Relaxed structures from a DFT study of gaseous SiH2BrI; name: bromoiodosilane

They can include metastable forms and fragments. An ion may have rearranged or come apart. Learned potentials proposed many of the starting structures.

The cation of SiH2BrI (1 Br, 2 H, 1 I and 1 Si atoms, charge +1, doublet), relaxed in ωB97X-D3(BJ):
5
pbc="F F F"
Si 0.027 0.078 -0.406
H 1.226 0.727 -0.941
H -1.164 -0.058 -1.247
Br 0.466 -1.736 0.782
I -0.555 0.99 1.812

The anion of SiH2BrI (1 Br, 2 H, 1 I and 1 Si atoms, charge -1, doublet), relaxed in ωB97X-D3(BJ):
5
pbc="F F F"
Si 0.02 0.076 0.172
H 0.442 -1.304 -0.199
H -0.042 0.859 -1.094
Br 2.21 0.861 0.886
I -2.63 -0.491 0.236
